Relaxed surfaces of Sr4Au3Zn (Pmm2)

Miller indices refer to the conventional cell with roughly a = 4.4 Å, b = 4.7 Å, c = 11.8 Å. A slab's termination, or an adsorbate's site, needn't be the most stable one. Unless it was free, the lattice is the bulk crystal's, which may come from another functional.

A (010) slab (6 Au, 8 Sr and 2 Zn atoms), relaxed in RPBE with the first 8 atoms held:
16
Lattice="4.4626 0 0 0 12.0714 0 0 0 22.5423" pbc="T T F"
Sr 2.231 2.705 10.081
Au 0 5.284 10.081
Sr 0 8.618 10.081
Zn 2.231 11.118 10.081
Au 0 3.366 12.462
Sr 2.231 5.984 12.462
Au 2.231 9.587 12.462
Sr 0 12.07 12.462
Sr 0 11.991 7.622
Sr 2.231 5.94 7.749
Au 0 3.328 7.785
Au 2.231 9.509 7.918
Au 0 5.311 14.74
Sr 2.231 2.776 14.785
Sr 0 8.607 14.772
Zn 2.231 11.183 14.777

A (010) slab (6 Au, 8 Sr and 2 Zn atoms), relaxed in RPBE with the first 8 atoms held:
16
Lattice="4.4626 0 0 0 12.0714 0 0 0 22.5423" pbc="T T F"
Sr 0 11.991 6.372
Au 0 3.328 6.535
Sr 2.231 5.94 6.499
Au 2.231 9.509 6.668
Sr 2.231 2.705 8.831
Au 0 5.284 8.831
Sr 0 8.618 8.831
Zn 2.231 11.118 8.831
Au 0 3.254 11.249
Sr 2.231 5.926 11.186
Sr 0 12.023 11.205
Au 2.231 9.463 11.339
Au 0 5.223 13.484
Sr 2.231 2.712 13.56
Sr 0 8.516 13.577
Zn 2.231 11.115 13.551

A (010) slab with CO2H added as an adsorbate (12 Au, 1 C, 1 H, 2 O, 16 Sr and 4 Zn atoms), relaxed in RPBE with the first 16 atoms held:
36
Lattice="8.9253 0 0 0 12.0714 0 0 0 22.5423" pbc="T T F"
Sr 2.231 2.776 6.507
Sr 6.694 2.776 6.507
Sr 0 8.607 6.52
Sr 4.463 8.607 6.52
Zn 2.231 11.183 6.516
Zn 6.694 11.183 6.516
Au 0 5.311 6.553
Au 4.463 5.311 6.553
Au 0 3.366 8.831
Au 4.463 3.366 8.831
Sr 2.231 5.984 8.831
Sr 6.694 5.984 8.831
Au 2.231 9.587 8.831
Au 6.694 9.587 8.831
Sr 0 12.07 8.831
Sr 4.463 12.07 8.831
Sr 4.492 8.651 11.14
Sr 8.897 8.657 11.149
Sr 2.23 2.728 11.209
Sr 6.694 2.714 11.235
Au 4.47 5.356 11.248
Au 8.92 5.363 11.246
Zn 2.234 11.218 11.269
Zn 6.689 11.303 11.335
Au 2.241 9.351 13.255
Au 6.686 9.576 13.363
Au 4.472 3.389 13.494
Au 8.913 3.401 13.492
Sr 2.233 5.96 13.539
Sr 6.693 5.999 13.553
Sr 0.13 12.017 13.941
Sr 4.328 12.013 13.884
C 2.208 0.014 15.688
O 1.123 12.022 16.297
O 3.374 12.014 16.469
H 3.132 11.913 17.42

A (010) slab with CO2H added as an adsorbate (12 Au, 1 C, 1 H, 2 O, 16 Sr and 4 Zn atoms), relaxed in RPBE with the first 16 atoms held:
36
Lattice="8.9253 0 0 0 12.0714 0 0 0 22.5423" pbc="T T F"
Sr 2.231 2.776 6.507
Sr 6.694 2.776 6.507
Sr 0 8.607 6.52
Sr 4.463 8.607 6.52
Zn 2.231 11.183 6.516
Zn 6.694 11.183 6.516
Au 0 5.311 6.553
Au 4.463 5.311 6.553
Au 0 3.366 8.831
Au 4.463 3.366 8.831
Sr 2.231 5.984 8.831
Sr 6.694 5.984 8.831
Au 2.231 9.587 8.831
Au 6.694 9.587 8.831
Sr 0 12.07 8.831
Sr 4.463 12.07 8.831
Sr 0.034 8.665 11.15
Sr 4.431 8.662 11.143
Sr 2.229 2.717 11.241
Sr 6.694 2.723 11.216
Au 0.008 5.367 11.242
Au 4.455 5.365 11.243
Zn 6.695 11.242 11.299
Zn 2.233 11.312 11.352
Au 6.688 9.342 13.243
Au 2.247 9.587 13.375
Au 0.016 3.42 13.497
Au 4.44 3.402 13.492
Sr 2.234 6.015 13.55
Sr 6.691 5.966 13.535
Sr 4.601 12.026 13.902
Sr 8.789 12.009 13.996
O 6.493 0.176 15.442
C 7.45 0.122 16.273
O 7.008 0.168 17.574
H 7.811 0.123 18.122

A (010) slab with CO2H added as an adsorbate (12 Au, 1 C, 1 H, 2 O, 16 Sr and 4 Zn atoms), relaxed in RPBE with the first 16 atoms held:
36
Lattice="8.9253 0 0 0 12.0714 0 0 0 22.5423" pbc="T T F"
Sr 0 11.991 6.372
Sr 4.463 11.991 6.372
Au 0 3.328 6.535
Au 4.463 3.328 6.535
Sr 2.231 5.94 6.499
Sr 6.694 5.94 6.499
Au 2.231 9.509 6.668
Au 6.694 9.509 6.668
Sr 2.231 2.705 8.831
Sr 6.694 2.705 8.831
Au 0 5.284 8.831
Au 4.463 5.284 8.831
Sr 0 8.618 8.831
Sr 4.463 8.618 8.831
Zn 2.231 11.118 8.831
Zn 6.694 11.118 8.831
Au 0.023 3.29 11.232
Au 4.442 3.305 11.231
Sr 2.228 5.971 11.191
Sr 6.692 5.964 11.18
Sr 0.06 12.04 11.207
Sr 4.409 12.054 11.187
Au 2.229 9.51 11.348
Au 6.69 9.537 11.278
Zn 6.674 11.205 13.44
Sr 2.239 2.72 13.541
Sr 6.689 2.725 13.516
Au 4.473 5.28 13.464
Au 8.91 5.253 13.458
Sr 4.489 8.599 13.598
Zn 2.283 11.229 13.611
Sr 8.876 8.577 13.653
C 2.164 9.839 15.293
O 1.121 9.33 15.76
O 3.368 9.418 15.939
H 3.098 8.83 16.682

A (010) slab with CO2H added as an adsorbate (12 Au, 1 C, 1 H, 2 O, 16 Sr and 4 Zn atoms), relaxed in RPBE with the first 16 atoms held:
36
Lattice="8.9253 0 0 0 12.0714 0 0 0 22.5423" pbc="T T F"
Sr 0 11.991 6.372
Sr 4.463 11.991 6.372
Au 0 3.328 6.535
Au 4.463 3.328 6.535
Sr 2.231 5.94 6.499
Sr 6.694 5.94 6.499
Au 2.231 9.509 6.668
Au 6.694 9.509 6.668
Sr 2.231 2.705 8.831
Sr 6.694 2.705 8.831
Au 0 5.284 8.831
Au 4.463 5.284 8.831
Sr 0 8.618 8.831
Sr 4.463 8.618 8.831
Zn 2.231 11.118 8.831
Zn 6.694 11.118 8.831
Sr 4.46 0.01 11.191
Sr 2.248 5.914 11.171
Sr 6.678 5.919 11.162
Sr -0.001 12.056 11.176
Au -0.001 3.297 11.253
Au 4.453 3.267 11.303
Au 2.244 9.492 11.298
Au 6.68 9.492 11.296
Au 8.92 5.416 13.377
Au 4.483 5.246 13.47
Sr 8.92 8.599 13.529
Zn 2.266 11.131 13.476
Zn 6.651 11.139 13.477
Sr 4.466 8.521 13.551
Sr 6.82 2.741 13.728
Sr 2.104 2.77 13.823
O 8.571 2.394 15.382
O 1.708 2.43 16.286
C 0.456 2.327 16.376
H 0.008 2.165 17.382

A (010) slab with CO2H added as an adsorbate (12 Au, 1 C, 1 H, 2 O, 16 Sr and 4 Zn atoms), relaxed in RPBE with the first 16 atoms held:
36
Lattice="8.9253 0 0 0 12.0714 0 0 0 22.5423" pbc="T T F"
Sr 2.231 2.776 6.507
Sr 6.694 2.776 6.507
Sr 0 8.607 6.52
Sr 4.463 8.607 6.52
Zn 2.231 11.183 6.516
Zn 6.694 11.183 6.516
Au 0 5.311 6.553
Au 4.463 5.311 6.553
Au 0 3.366 8.831
Au 4.463 3.366 8.831
Sr 2.231 5.984 8.831
Sr 6.694 5.984 8.831
Au 2.231 9.587 8.831
Au 6.694 9.587 8.831
Sr 0 12.07 8.831
Sr 4.463 12.07 8.831
Sr 4.434 8.663 11.144
Sr 2.228 2.717 11.242
Sr 6.694 2.724 11.216
Au 0.008 5.366 11.246
Au 4.455 5.365 11.244
Sr 0.032 8.665 11.15
Zn 6.697 11.246 11.295
Zn 2.226 11.317 11.355
Au 6.692 9.364 13.248
Au 2.248 9.578 13.366
Au 0.005 3.408 13.494
Au 4.445 3.406 13.494
Sr 6.691 5.972 13.535
Sr 2.233 6.012 13.552
Sr 4.594 12.028 13.899
Sr 8.802 12.002 14.02
O 6.383 0.159 15.542
O 8.411 0.032 16.511
C 7.158 0.134 16.568
H 6.675 0.21 17.568
